Relaxed point defects in KVTeO6 (P-31c)

Each is one defect in a periodic cell, named by the atoms that it adds and removes. Nearby atoms may have rearranged, and its site needn't be the most stable one. Unless it was free, the lattice is the bulk crystal's, which may come from another functional.

One interstitial Te atom (K8O48Te9V8, charge +5, atomic moments summing to 0.9 μB), loosely relaxed in r2SCAN:
73
Lattice="10.2173 0 0 5.1086 8.8484 0 0 0 11.8853" pbc="T T T"
K 7.657 4.434 0.019
K 12.726 4.987 0.006
K 14.865 8.523 0.006
K 10.723 8.603 0.006
O 2.054 0.087 1.383
O 4 1.736 1.376
O 1.602 2.597 1.367
O 9.795 4.38 1.743
O 9.123 1.683 1.843
O 6.556 2.613 1.756
O 6.637 6.297 1.761
O 4.557 4.532 1.853
O 9.307 7.065 1.851
O 11.925 6.174 2.119
O 14.238 7.247 2.127
O 12.152 8.716 2.121
Te 2.553 1.475 2.752
V 10.061 2.925 2.753
V 5.163 3.106 2.775
V 7.763 7.251 2.779
Te 7.549 1.447 2.992
Te 10.305 5.821 2.99
Te 5.133 6.022 3.002
V 12.77 7.38 3.42
O 11.181 1.736 3.693
O 3.566 2.722 3.697
O 8.235 8.823 3.7
O 8.593 2.818 3.867
O 5.795 4.431 3.885
O 8.595 6.035 3.878
O 5.973 1.865 3.981
O 10.725 4.244 3.973
O 6.285 7.173 3.99
O 8.125 0.08 4.262
O 3.657 6.207 4.268
O 11.196 7.005 4.259
K 0.095 0.034 5.924
K 5.042 0.076 5.924
K 2.522 4.328 5.921
K 7.665 4.422 5.945
O 7.11 0.038 7.799
O 11.748 6.148 7.791
O 4.137 7.102 7.798
O 6.673 2.729 7.95
O 9.633 4.415 7.94
O 6.683 6.122 7.948
O 9.266 1.694 7.988
O 4.1 1.772 8.033
O 11.739 2.653 8.023
O 4.485 4.4 7.986
O 9.223 7.171 7.968
O 7.152 8.829 8.02
V 2.552 1.467 8.767
V 7.639 1.456 8.819
V 5.09 5.932 8.811
V 10.252 5.897 8.794
Te 12.77 7.382 8.91
Te 5.18 3.018 9.148
Te 10.123 2.985 9.144
Te 7.682 7.268 9.141
O 8.068 0.046 9.997
O 3.658 6.272 9.996
O 11.252 6.979 9.983
O 6.122 1.696 10.082
O 8.58 2.632 10.128
O 5.629 4.537 10.131
O 10.809 4.461 10.068
O 8.774 6.119 10.12
O 6.067 7.125 10.076
O 3.112 0.105 10.234
O 1.094 1.671 10.243
O 3.452 2.64 10.249
Te 2.554 1.474 11.726

O in place of one K atom (K7O49Te8V8, charge +1), loosely relaxed in r2SCAN:
72
Lattice="10.2173 0 0 5.1086 8.8484 0 0 0 11.8853" pbc="T T T"
K 7.519 4.339 0.045
K 10.33 8.816 0.047
O 7.556 8.806 1.248
O 11.762 2.732 1.622
O 4.269 1.946 1.724
O 9.705 4.288 1.786
O 6.727 6.171 1.822
O 9.318 6.907 1.808
O 9.125 1.649 1.86
O 4.61 4.493 1.906
O 11.904 6.062 1.873
O 14.304 7.226 1.869
O 6.67 2.73 2.016
O 12.092 8.817 2.007
Te 2.651 1.574 2.628
V 10.183 2.777 2.717
Te 10.338 5.718 2.935
Te 5.142 6.012 2.936
V 7.83 7.199 2.873
V 12.783 7.364 2.869
Te 7.608 1.453 3.098
V 5.146 3.066 3.063
O 8.326 8.819 3.523
O 1.051 1.546 3.672
O 3.538 2.705 3.914
O 6.233 7.289 3.883
O 8.765 2.634 4.045
O 10.797 4.192 3.951
O 8.657 6.049 3.962
O 11.263 6.956 4.043
O 5.701 4.516 4.057
O 13.834 6.268 4.052
O 13.254 8.784 4.11
O 6.034 1.809 4.153
K 10.193 0.083 5.927
K 12.733 4.521 5.884
K 7.645 4.323 5.996
K 10.196 8.751 5.953
O 7.187 0.069 7.718
O 9.166 1.876 7.828
O 6.567 2.562 7.781
O 4.474 4.346 7.822
O 11.637 6.222 7.79
O 4.164 7.025 7.758
O 3.89 1.577 7.946
O 9.597 4.656 7.872
O 11.761 2.833 7.976
O 6.608 6.134 7.984
O 9.093 7.296 8.159
O 1.857 0.036 8.342
Te 12.797 7.403 8.748
Te 5.022 2.817 8.854
Te 10.068 3.14 8.923
V 7.642 1.477 8.993
V 5.015 5.766 8.964
V 10.186 6.071 9.046
V 2.323 1.629 9.11
Te 7.483 7.279 9.231
O 8.267 0.042 9.877
O 6.066 1.601 9.945
O 8.467 2.833 9.942
O 13.67 6.09 9.862
O 11.247 7.224 9.942
O 5.558 4.299 9.976
O 11.058 1.936 10.082
O 3.5 2.594 10.092
O 10.667 4.589 10.056
O 8.643 6.16 10.232
O 5.896 6.891 10.196
O 2.678 0.032 10.721
K 2.674 4.491 11.824
O 6.851 8.814 11.867

O in place of one K atom (K7O49Te8V8, charge +3), loosely relaxed in r2SCAN:
72
Lattice="10.2173 0 0 5.1086 8.8484 0 0 0 11.8853" pbc="T T T"
K 7.538 4.494 0.032
K 10.301 8.82 0.144
O 2.275 0.003 0.657
O 1.603 2.577 1.848
O 9.684 4.338 1.848
O 11.825 6.144 1.773
O 4.156 7.181 1.815
O 7.101 0.005 1.884
O 9.263 1.677 1.873
O 4.669 4.441 1.869
O 4.167 1.857 2.017
O 6.755 2.729 1.964
O 6.804 6.206 2.003
O 9.164 6.992 1.996
V 12.823 7.371 2.731
V 10.202 2.865 2.786
Te 5.143 5.963 2.949
V 5.285 3.055 2.982
Te 10.342 5.813 2.952
Te 7.713 1.426 3.052
Te 2.672 1.789 3.198
V 7.793 7.142 3.286
O 3.085 0.009 3.673
O 13.769 6.182 3.941
O 8.794 2.642 4.046
O 10.854 4.312 3.961
O 5.766 4.48 4.031
O 11.301 7.073 3.971
O 13.345 8.741 4.015
O 1.035 1.776 4.101
O 6.151 1.793 4.096
O 6.153 7.208 4.063
O 3.725 2.871 4.258
O 8.72 6.082 4.26
K 12.727 4.731 5.942
K 10.354 8.762 5.937
K 10.024 0.067 5.996
K 7.649 4.139 6.01
O 11.662 2.761 7.652
O 6.497 5.978 7.733
O 3.982 1.587 7.829
O 14.254 7.017 7.822
O 7.093 0.084 7.886
O 9.078 1.791 7.921
O 6.592 2.616 7.934
O 4.421 4.36 7.855
O 9.556 4.56 7.926
O 11.596 6.223 7.879
O 9.149 7.173 7.876
O 6.978 8.836 7.986
V 2.326 1.641 8.603
Te 7.491 7.163 8.751
Te 4.997 2.86 8.905
Te 10.041 3.046 8.948
Te 12.718 7.408 8.878
V 4.929 5.776 8.987
V 10.178 5.983 9.102
V 7.588 1.469 9.168
O 11.195 1.844 9.888
O 3.356 2.611 9.883
O 5.99 7.021 9.914
O 8.175 0.019 10.047
O 5.488 4.372 10.032
O 13.653 6.102 9.973
O 8.565 6.234 10.046
O 5.988 1.655 10.064
O 8.526 2.757 10.089
O 10.699 4.509 10.054
O 11.149 7.162 10.051
O 7.993 8.833 10.459
O 6.988 8.817 11.371
K 2.625 4.332 11.854

O in place of one K atom (K7O49Te8V8, charge -1), loosely relaxed in r2SCAN:
72
Lattice="10.2173 0 0 5.1086 8.8484 0 0 0 11.8853" pbc="T T T"
K 7.787 4.321 0.016
K 12.687 4.316 0.014
O 9.142 1.837 0.562
O 4.082 1.753 1.884
O 9.265 1.811 1.93
O 6.615 2.681 1.909
O 4.523 4.421 1.899
O 6.688 6.105 1.898
O 11.776 6.15 1.883
O 4.117 7.111 1.872
O 9.207 7.126 1.851
O 7.083 8.846 1.894
O 12.208 8.835 1.867
O 11.744 2.756 2.048
O 9.68 4.412 2.037
V 7.647 7.395 2.797
V 12.804 7.364 2.796
V 5.074 2.962 2.872
Te 5.116 5.901 3.026
Te 10.21 5.957 3.043
Te 7.591 1.436 3.062
Te 2.539 1.477 3.053
V 10.263 3.043 3.209
O 5.656 4.378 4.041
O 13.739 6.178 4.03
O 6.147 7.15 4.015
O 11.271 7.185 4.016
O 8.233 8.796 4.019
O 13.317 8.774 4.032
O 6.046 1.75 4.086
O 8.723 2.637 4.098
O 3.614 2.692 4.068
O 8.631 6.246 4.052
O 1.012 1.732 4.179
O 10.788 4.474 4.19
K 2.66 4.422 5.979
K 7.623 4.466 5.964
K 5.101 8.755 5.97
K 10.193 8.822 5.965
O 7.147 0.013 7.8
O 4.049 1.702 7.824
O 9.194 1.66 7.799
O 1.618 2.636 7.803
O 6.694 2.612 7.806
O 9.693 4.45 7.769
O 11.74 6.119 7.806
O 9.238 7.045 7.811
O 1.998 0.015 7.853
O 4.588 4.458 7.863
O 6.608 6.106 7.865
O 4.174 7.051 7.877
Te 5.118 2.913 8.822
Te 10.228 2.918 8.774
Te 7.661 7.341 8.848
Te 12.781 7.347 8.83
V 7.683 1.433 9.029
V 10.222 5.87 8.973
V 2.551 1.442 9.061
V 5.116 5.867 9.133
O 1.014 1.723 9.95
O 8.647 2.718 9.889
O 10.774 4.405 9.929
O 6.115 1.692 9.968
O 3.568 2.649 9.999
O 5.674 4.376 10.023
O 3.522 6.098 9.998
O 8.684 6.116 9.972
O 6.12 7.062 10.028
O 11.203 7.095 9.951
O 8.259 8.813 9.979
O 13.309 8.839 9.98
K 5.131 0.012 11.859

O in place of one K atom (K7O49Te8V8, charge +2, atomic moments summing to 0.8 μB), loosely relaxed in r2SCAN:
72
Lattice="10.2173 0 0 5.1086 8.8484 0 0 0 11.8853" pbc="T T T"
K 7.645 4.613 0.031
K 10.264 8.621 0.049
O 6.506 8.818 0.532
O 7.128 0.012 1.802
O 9.291 1.74 1.814
O 1.613 2.705 1.84
O 6.718 2.713 1.816
O 4.616 4.401 1.784
O 9.696 4.398 1.832
O 11.787 6.195 1.752
O 4.15 7.146 1.795
O 4.152 1.715 1.859
O 6.753 6.149 1.995
O 9.155 7.049 1.977
O 7.088 8.799 1.972
V 12.817 7.388 2.702
V 10.246 2.929 2.771
V 5.187 2.964 2.788
Te 7.721 1.471 2.941
Te 5.11 5.895 2.93
Te 2.613 1.569 3.016
Te 10.299 5.874 2.958
V 7.722 7.228 3.237
O 13.737 6.171 3.909
O 13.352 8.789 3.936
O 1.025 1.776 4.012
O 6.145 1.79 3.965
O 3.678 2.727 4.036
O 8.77 2.678 3.976
O 5.65 4.384 3.968
O 10.833 4.373 3.967
O 11.305 7.121 3.955
O 8.226 8.821 3.983
O 6.131 7.107 4.097
O 8.702 6.115 4.171
K 5.282 0.028 5.823
K 7.551 4.165 5.847
K 2.654 4.518 5.781
K 10.076 0.099 5.887
O 11.691 6.257 7.615
O 9.074 7.06 7.609
O 11.723 2.778 7.672
O 6.483 5.977 7.686
O 7.185 0.128 7.829
O 9.496 4.504 7.8
O 4.133 7.073 7.833
O 4.04 1.618 7.878
O 6.683 2.639 7.944
O 4.472 4.349 7.898
O 9.196 1.755 7.954
O 7.112 8.843 8.341
V 10.235 6.004 8.593
V 2.398 1.73 8.702
Te 7.522 7.066 8.744
Te 12.775 7.438 8.81
Te 5.101 2.86 8.937
Te 10.101 3.076 8.944
V 4.946 5.769 9.025
V 7.667 1.473 9.165
O 10.784 4.62 9.815
O 11.15 7.182 9.769
O 3.454 2.633 9.933
O 13.626 6.064 9.9
O 8.211 0.007 10.033
O 11.287 1.957 9.964
O 8.747 6.401 9.963
O 6.054 6.902 9.955
O 6.068 1.628 10.073
O 8.582 2.796 10.075
O 5.574 4.364 10.053
O 7.442 8.823 11.583
K 12.728 4.374 11.842

O in place of one V atom (K8O49Te8V7, charge +1, atomic moments summing to 1.7 μB), loosely relaxed in r2SCAN:
72
Lattice="10.2173 0 0 5.1086 8.8484 0 0 0 11.8853" pbc="T T T"
O 9.671 4.577 1.438
O 11.909 6.258 1.529
O 12.159 8.776 1.722
O 6.751 6.223 1.847
O 4.211 7.155 1.827
O 9.252 7.354 1.766
O 9.156 1.755 2.029
O 6.489 2.631 1.987
O 4.57 4.41 2.018
O 1.968 0.108 2.071
O 3.9 1.923 2.116
O 11.943 3.405 2.498
Te 10.241 5.892 2.533
V 12.845 7.259 2.685
V 7.77 7.425 2.872
Te 7.362 1.29 2.967
O 9.569 2.631 3.009
Te 5.219 5.936 2.98
V 5.019 3.018 3.247
Te 2.544 1.447 3.394
O 11.534 4.205 3.442
O 8.776 6.042 3.784
O 11.319 6.852 3.799
O 3.58 6.171 3.937
O 13.221 8.729 3.948
O 8.573 2.66 3.954
O 5.743 4.422 4.113
O 6.257 7.101 4.059
O 8.396 8.707 4.133
O 5.975 1.638 4.176
O 1.057 1.577 4.407
O 3.676 2.702 4.406
K 7.768 4.648 6.024
K 12.73 4.644 6.039
K 10.341 8.487 5.992
K 15.181 8.672 5.981
O 4.126 1.672 7.729
O 7.136 0.034 7.845
O 9.213 1.765 7.788
O 1.592 2.718 7.783
O 6.72 2.722 7.789
O 4.54 4.447 7.826
O 7.08 8.834 7.76
O 9.678 4.482 7.934
O 6.585 6.118 7.907
O 9.189 7.033 7.918
O 14.277 7.036 7.893
O 11.677 6.197 7.961
V 2.559 1.452 8.669
V 7.699 1.499 8.814
Te 5.108 2.931 8.846
Te 10.235 2.962 8.927
Te 7.612 7.359 8.933
V 5.045 5.879 9.018
Te 12.74 7.392 8.992
V 10.177 5.919 9.174
O 3.043 0.037 9.925
O 1.061 1.721 9.909
O 6.165 1.751 9.919
O 3.551 2.593 9.889
O 8.225 0.055 9.997
O 8.679 2.64 10.001
O 5.574 4.424 10.009
O 6.03 7.111 10.019
O 10.788 4.456 10.07
O 8.619 6.151 10.096
O 13.747 6.15 10.083
O 11.143 7.184 10.093
K 0.072 0.078 11.798
K 4.929 0.329 11.802
K 2.673 4.227 11.819
K 7.516 4.292 11.84

O in place of one V atom (K8O49Te8V7, charge +3), loosely relaxed in r2SCAN:
72
Lattice="10.2173 0 0 5.1086 8.8484 0 0 0 11.8853" pbc="T T T"
O 11.572 6.418 1.44
O 14.232 7.056 1.654
O 8.949 7.38 1.705
O 7.133 0.062 1.808
O 6.64 6.228 1.836
O 4.687 4.241 1.9
O 1.933 0.209 1.979
O 4.255 1.754 2.112
O 9.543 4.433 2.126
O 6.833 2.732 2.246
O 1.907 3.185 2.151
O 9.463 1.57 2.39
Te 10.002 6.114 2.577
V 12.696 7.264 2.562
Te 5.052 5.866 2.813
O 11.777 4.083 3.015
V 7.485 7.471 3.018
Te 2.688 1.501 3.134
Te 7.585 1.287 3.188
V 5.2 2.995 3.287
O 9.989 2.333 3.532
O 13.595 6.007 3.707
O 11.201 6.815 3.827
O 8.549 6.356 3.919
O 5.912 7.222 3.901
O 13.161 8.521 4.027
O 5.642 4.501 4.118
O 2.98 0.009 4.227
O 11.062 1.579 4.189
O 6.109 1.698 4.315
O 3.617 2.748 4.267
O 8.882 2.335 4.449
K 12.794 4.675 6.03
K 10.237 8.538 6
K 7.746 4.597 6.071
K 15.184 8.665 6.067
O 2.003 0.006 7.747
O 4.13 1.722 7.698
O 9.228 1.786 7.749
O 7.147 0.045 7.761
O 1.593 2.74 7.753
O 6.723 2.747 7.775
O 4.557 4.47 7.846
O 9.684 4.498 7.934
O 6.605 6.145 7.916
O 11.678 6.18 7.932
O 4.071 7.016 7.852
O 9.208 7.046 7.918
V 2.573 1.487 8.632
V 7.706 1.505 8.742
Te 5.121 2.95 8.85
Te 10.243 2.968 8.915
Te 7.632 7.381 8.932
Te 12.742 7.406 8.913
V 5.059 5.9 9.051
V 10.188 5.913 9.176
O 3.09 0.068 9.9
O 8.221 0.066 9.92
O 1.084 1.729 9.884
O 6.176 1.745 9.882
O 3.556 2.614 9.877
O 8.68 2.629 9.962
O 5.593 4.448 10.021
O 6.044 7.157 10.011
O 10.773 4.453 10.086
O 8.64 6.179 10.102
O 13.765 6.208 10.054
O 11.17 7.188 10.05
K 2.746 4.351 11.704
K 10.223 0.135 11.752
K 5.027 0.238 11.754
K 7.607 4.267 11.866

O in place of one V atom (K8O49Te8V7, charge -1), loosely relaxed in r2SCAN:
72
Lattice="10.2173 0 0 5.1086 8.8484 0 0 0 11.8853" pbc="T T T"
K 12.706 4.442 0.014
K 7.647 4.509 0.055
K 5.246 8.829 0.058
K 10.159 8.746 0.164
O 9.213 1.941 1.623
O 11.532 2.506 1.615
O 9.94 4.209 1.583
O 7.323 0.201 1.804
O 3.821 1.816 1.816
O 6.435 2.769 1.823
O 11.921 6.338 1.841
O 4.384 4.473 1.924
O 9.227 6.764 1.863
O 7.202 8.596 1.944
O 6.698 6.013 2.029
O 4.217 7.247 1.976
O 10.244 2.93 2.194
V 4.896 2.936 2.873
Te 7.601 1.709 2.999
Te 10.441 5.833 3.012
Te 5.086 5.896 3.036
V 12.847 7.569 2.964
Te 2.4 1.292 3.068
V 7.762 7.181 3.152
O 5.882 1.705 3.9
O 11.274 7.334 3.928
O 8.371 2.991 3.983
O 11.163 4.526 3.994
O 8.39 8.662 4.022
O 8.155 0.161 4.055
O 0.93 1.353 4.087
O 3.461 2.569 4.057
O 5.438 4.339 4.094
O 8.822 6.088 4.133
O 13.762 6.359 4.107
O 6.236 6.991 4.179
K 5.216 0.053 5.926
K 2.674 4.383 5.879
K 7.546 4.433 5.925
K 15.191 8.821 5.939
O 11.765 2.684 7.834
O 9.619 4.44 7.84
O 11.756 6.156 7.835
O 9.217 7.134 7.837
O 1.965 0.013 7.863
O 7.13 0.02 7.937
O 4.092 1.704 7.879
O 9.177 1.706 7.945
O 6.677 2.644 7.948
O 4.583 4.417 7.854
O 6.651 6.15 7.864
O 4.121 7.095 7.877
V 2.524 1.485 8.825
V 5.11 5.878 8.85
V 10.204 5.907 8.78
Te 5.102 2.929 9.005
Te 10.197 2.956 8.969
Te 7.653 7.383 8.989
Te 12.765 7.36 8.997
V 7.658 1.461 9.08
O 3.081 0.048 10.013
O 1.027 1.742 10.003
O 3.497 2.685 9.998
O 5.646 4.452 10.024
O 10.766 4.476 9.959
O 3.579 6.108 10
O 8.702 6.147 9.982
O 6.072 7.078 10.01
O 11.177 7.076 10.004
O 8.225 0.007 10.089
O 6.104 1.687 10.093
O 8.626 2.698 10.072

O in place of one V atom (K8O49Te8V7, charge -3), loosely relaxed in r2SCAN:
72
Lattice="10.2173 0 0 5.1086 8.8484 0 0 0 11.8853" pbc="T T T"
K 7.561 4.327 0.032
K 5.219 0.186 0.097
K 12.613 4.346 0.124
K 5.124 8.822 0.117
O 9.773 4.781 1.179
O 11.854 6.415 1.644
O 9.143 7.37 1.75
O 9.2 1.595 1.796
O 6.609 6.218 1.81
O 6.605 2.698 1.884
O 4.496 4.384 1.895
O 14.321 7.146 1.944
O 7.104 0.026 1.99
O 3.98 1.756 2.051
O 1.885 0.072 2.152
O 1.692 2.854 2.291
Te 10.219 5.922 2.511
V 5.141 2.872 2.948
V 7.657 7.36 2.857
Te 7.831 1.569 3.003
O 10.712 3.223 2.99
Te 5.078 5.862 2.98
V 12.755 7.432 3.011
Te 2.57 1.422 3.425
O 10.998 4.461 3.667
O 8.689 6.02 3.705
O 11.189 6.998 3.882
O 6.101 1.651 3.956
O 5.679 4.364 4.016
O 13.726 6.117 4.063
O 6.181 6.998 4.077
O 8.384 8.611 4.108
O 13.309 8.783 4.099
O 8.498 2.747 4.223
O 3.806 2.585 4.311
O 1.334 1.577 4.736
K 12.643 4.314 5.835
K 7.685 4.613 5.787
K 10.337 8.805 5.831
K 5.038 8.686 5.901
O 7.081 0.011 7.806
O 4.064 1.693 7.84
O 9.198 1.686 7.819
O 6.652 2.691 7.798
O 9.648 4.432 7.835
O 9.19 7.081 7.842
O 1.948 0.01 7.865
O 1.575 2.682 7.869
O 4.492 4.439 7.854
O 6.583 6.135 7.857
O 11.705 6.147 7.856
O 14.293 7.08 7.865
V 7.64 1.482 8.803
V 2.533 1.451 8.913
Te 5.07 2.942 8.908
Te 10.197 2.935 8.912
Te 7.623 7.354 8.921
Te 12.719 7.371 8.935
V 5.056 5.895 8.956
V 10.174 5.882 8.966
O 8.603 2.681 9.936
O 8.17 0.035 9.965
O 0.99 1.707 9.999
O 6.122 1.735 9.954
O 3.519 2.643 10.012
O 5.613 4.441 10
O 10.759 4.44 9.982
O 8.627 6.102 9.987
O 13.732 6.139 10.021
O 6.045 7.096 10.008
O 11.129 7.125 9.999
O 8.197 8.844 10.001

O in place of one V atom (K8O49Te8V7, charge -2, atomic moments summing to 0.8 μB), loosely relaxed in r2SCAN:
72
Lattice="10.2173 0 0 5.1086 8.8484 0 0 0 11.8853" pbc="T T T"
K 7.568 4.316 0.019
K 5.194 0.184 0.056
K 12.628 4.362 0.095
K 5.103 8.836 0.096
O 9.775 4.762 1.214
O 11.862 6.418 1.661
O 9.15 7.367 1.749
O 6.619 6.207 1.814
O 7.132 0.026 1.95
O 9.198 1.642 1.908
O 6.572 2.668 1.906
O 4.488 4.388 1.918
O 14.325 7.152 1.956
O 1.884 0.069 2.13
O 3.985 1.751 2.052
O 1.72 2.879 2.282
Te 10.218 5.928 2.524
V 7.663 7.362 2.848
Te 7.712 1.519 3.033
V 5.094 2.897 2.961
O 10.768 3.253 3.007
Te 5.093 5.874 2.987
V 12.758 7.402 3.032
Te 2.562 1.413 3.404
O 11.044 4.478 3.677
O 8.692 6.025 3.715
O 11.187 7.017 3.888
O 6.073 1.685 4.039
O 5.667 4.372 4.03
O 8.537 2.755 4.115
O 13.728 6.129 4.065
O 6.188 7.011 4.075
O 8.372 8.621 4.106
O 13.27 8.788 4.117
O 3.773 2.596 4.307
O 1.283 1.568 4.679
K 7.69 4.593 5.809
K 12.676 4.338 5.878
K 5.045 8.665 5.92
K 10.288 8.78 5.877
O 7.092 0.003 7.788
O 4.064 1.693 7.831
O 9.201 1.696 7.787
O 6.652 2.689 7.781
O 9.657 4.436 7.828
O 9.195 7.072 7.847
O 1.957 0.005 7.856
O 1.58 2.677 7.856
O 4.499 4.439 7.856
O 6.589 6.127 7.865
O 11.711 6.141 7.861
O 4.083 7.066 7.863
V 7.645 1.478 8.767
V 2.536 1.448 8.9
Te 5.073 2.938 8.901
Te 10.201 2.934 8.896
Te 7.627 7.35 8.921
Te 12.729 7.366 8.929
V 5.059 5.89 8.971
V 10.179 5.879 8.977
O 8.179 0.039 9.944
O 6.132 1.727 9.931
O 8.607 2.672 9.916
O 0.989 1.703 9.983
O 3.523 2.636 10.006
O 5.615 4.434 10.002
O 10.757 4.434 9.981
O 8.634 6.1 9.993
O 13.739 6.142 10.028
O 6.049 7.098 10.011
O 11.137 7.125 9.997
O 8.197 8.845 9.995

O in place of one Te atom (K8O49Te7V8, charge +2), loosely relaxed in r2SCAN:
72
Lattice="10.2173 0 0 5.1086 8.8484 0 0 0 11.8853" pbc="T T T"
O 4.043 1.896 1.645
O 6.79 2.631 1.676
O 4.908 4.48 1.722
O 12.309 8.682 1.711
O 6.733 6.399 1.781
O 9.312 1.728 1.927
O 11.754 6.107 1.935
O 4.17 7.101 1.889
O 11.597 2.714 1.97
O 9.412 4.577 2.011
O 6.85 7.837 1.97
O 9.314 7.374 2.296
V 5.075 2.763 2.501
Te 7.591 1.345 2.814
V 12.83 7.302 2.835
O 1.846 1.936 2.953
V 9.799 3.175 2.96
Te 5.161 5.868 2.997
Te 10.263 6.02 3.167
V 7.794 7.509 3.516
O 5.939 1.488 3.682
O 11.155 1.901 3.933
O 13.373 8.814 3.928
O 8.455 2.76 3.984
O 4.319 3.43 4.043
O 10.829 4.341 3.986
O 3.556 6.095 3.972
O 5.51 4.254 4.224
O 11.452 7.099 4.161
O 2.927 0.003 4.345
O 6.206 6.814 4.273
O 8.788 6.114 4.354
K 10.17 0.012 6
K 5.255 0.074 5.976
K 12.784 4.471 5.978
K 7.561 4.356 6.079
O 1.965 0.008 7.848
O 4.074 1.705 7.824
O 11.739 2.663 7.791
O 4.6 4.424 7.779
O 9.632 4.456 7.818
O 6.678 6.15 7.847
O 11.743 6.186 7.787
O 4.127 7.096 7.815
O 9.221 7.151 7.829
O 7.146 0.044 7.928
O 9.157 1.732 7.935
O 6.683 2.625 7.929
V 2.512 1.486 8.806
V 5.116 5.882 8.78
V 10.212 5.921 8.767
Te 5.094 2.927 8.93
Te 10.195 2.967 8.945
Te 12.773 7.368 8.941
Te 7.661 7.39 8.98
V 7.657 1.466 9.146
O 3.495 2.696 9.933
O 10.767 4.483 9.946
O 3.588 6.12 9.941
O 3.049 0.072 10.005
O 1.037 1.77 9.997
O 5.615 4.45 9.96
O 8.732 6.188 9.995
O 6.075 7.057 9.985
O 11.205 7.063 9.978
O 8.219 0.002 10.084
O 6.089 1.704 10.074
O 8.635 2.701 10.085
K 2.632 4.433 11.791
K 7.561 4.56 11.774
K 5.2 8.831 11.82
K 10.109 8.675 11.865

O in place of one Te atom (K8O49Te7V8, charge -2), loosely relaxed in r2SCAN:
72
Lattice="10.2173 0 0 5.1086 8.8484 0 0 0 11.8853" pbc="T T T"
K 0.139 0.01 0.16
K 5.025 0.103 0.156
K 2.498 4.305 0.155
K 7.661 4.425 0.207
O 6.463 2.588 1.735
O 9.855 4.3 1.727
O 6.66 6.386 1.722
O 2.341 0.141 1.813
O 3.829 1.957 1.806
O 1.497 2.341 1.804
O 9.202 1.625 1.916
O 4.467 4.486 1.913
O 11.88 6.148 1.908
O 9.3 7.155 1.917
O 14.262 7.222 1.904
O 12.141 8.752 1.913
O 2.556 1.474 2.37
Te 7.534 1.507 2.841
Te 10.244 5.768 2.836
Te 5.194 5.996 2.83
V 12.764 7.372 3.122
V 10.25 2.731 3.158
V 4.907 3.03 3.162
V 7.828 7.505 3.17
O 8.514 2.767 3.927
O 5.802 4.521 3.921
O 8.657 5.978 3.923
O 5.988 1.767 4.007
O 10.799 4.304 3.999
O 6.183 7.212 3.993
O 8.064 0.044 4.078
O 3.659 6.265 4.075
O 11.242 6.961 4.075
O 10.992 1.743 4.208
O 3.678 2.885 4.21
O 8.318 8.633 4.227
K 7.658 4.417 5.859
K 12.714 4.57 5.858
K 15.223 8.733 5.86
K 10.375 8.822 5.864
O 1.976 0.015 7.777
O 4.11 1.706 7.78
O 1.579 2.704 7.777
O 7.145 0.052 7.878
O 9.175 1.729 7.864
O 6.72 2.675 7.898
O 4.58 4.464 7.864
O 9.651 4.483 7.896
O 6.628 6.114 7.894
O 11.716 6.156 7.879
O 4.142 7.065 7.879
O 9.248 7.086 7.869
V 2.554 1.476 8.766
Te 5.114 2.942 8.883
Te 10.219 2.957 8.88
Te 7.657 7.374 8.878
Te 12.775 7.372 8.888
V 7.685 1.473 9.086
V 5.103 5.879 9.083
V 10.208 5.917 9.09
O 3.091 0.039 9.918
O 1.041 1.732 9.92
O 3.53 2.663 9.92
O 8.251 0.001 10.026
O 6.11 1.699 10.009
O 8.67 2.688 10.039
O 5.657 4.421 10.042
O 10.792 4.445 10.014
O 3.539 6.126 10.021
O 8.662 6.167 10.039
O 6.083 7.128 10.007
O 11.204 7.145 10.024

O in place of one Te atom (K8O49Te7V8, charge +1, atomic moments summing to 0.9 μB), loosely relaxed in r2SCAN:
72
Lattice="10.2173 0 0 5.1086 8.8484 0 0 0 11.8853" pbc="T T T"
O 4.057 1.895 1.639
O 6.775 2.654 1.684
O 4.879 4.492 1.728
O 12.279 8.698 1.723
O 6.717 6.393 1.777
O 9.279 1.727 1.896
O 11.751 6.119 1.943
O 4.155 7.121 1.895
O 11.6 2.693 1.965
O 9.468 4.551 2.012
O 6.853 7.836 1.95
O 9.301 7.35 2.286
V 5.074 2.776 2.504
Te 7.6 1.366 2.813
V 12.804 7.321 2.85
O 1.873 1.902 2.97
V 9.88 3.126 2.961
Te 5.141 5.886 2.994
Te 10.249 5.998 3.168
V 7.788 7.512 3.508
O 5.951 1.516 3.692
O 13.351 8.815 3.932
O 11.148 1.893 3.963
O 8.498 2.727 3.98
O 10.806 4.363 4.031
O 3.538 6.102 3.977
O 4.328 3.444 4.056
O 5.514 4.285 4.227
O 11.418 7.112 4.158
O 8.754 6.112 4.34
O 6.181 6.853 4.261
O 8.06 8.845 4.346
K 10.167 0.028 5.986
K 5.26 0.083 5.974
K 12.775 4.453 5.971
K 7.586 4.343 6.07
O 1.961 0.004 7.838
O 4.073 1.706 7.815
O 11.741 2.667 7.787
O 4.59 4.42 7.789
O 9.643 4.461 7.82
O 6.674 6.142 7.845
O 11.753 6.18 7.792
O 4.139 7.094 7.819
O 9.222 7.145 7.83
O 7.155 0.037 7.914
O 9.158 1.744 7.914
O 6.673 2.621 7.913
V 2.517 1.483 8.793
V 5.12 5.874 8.8
V 10.219 5.928 8.784
Te 5.093 2.926 8.936
Te 10.197 2.968 8.944
Te 12.785 7.367 8.942
Te 7.655 7.385 8.972
V 7.655 1.465 9.111
O 3.495 2.684 9.94
O 3.052 0.067 9.995
O 1.037 1.768 9.989
O 5.62 4.442 9.973
O 10.764 4.482 9.956
O 3.594 6.121 9.956
O 8.732 6.189 9.998
O 6.078 7.058 9.995
O 11.21 7.074 9.973
O 8.231 0.006 10.073
O 6.094 1.696 10.065
O 8.635 2.695 10.073
K 0.096 0.009 11.825
K 2.618 4.408 11.808
K 7.586 4.542 11.782
K 10.103 8.676 11.863
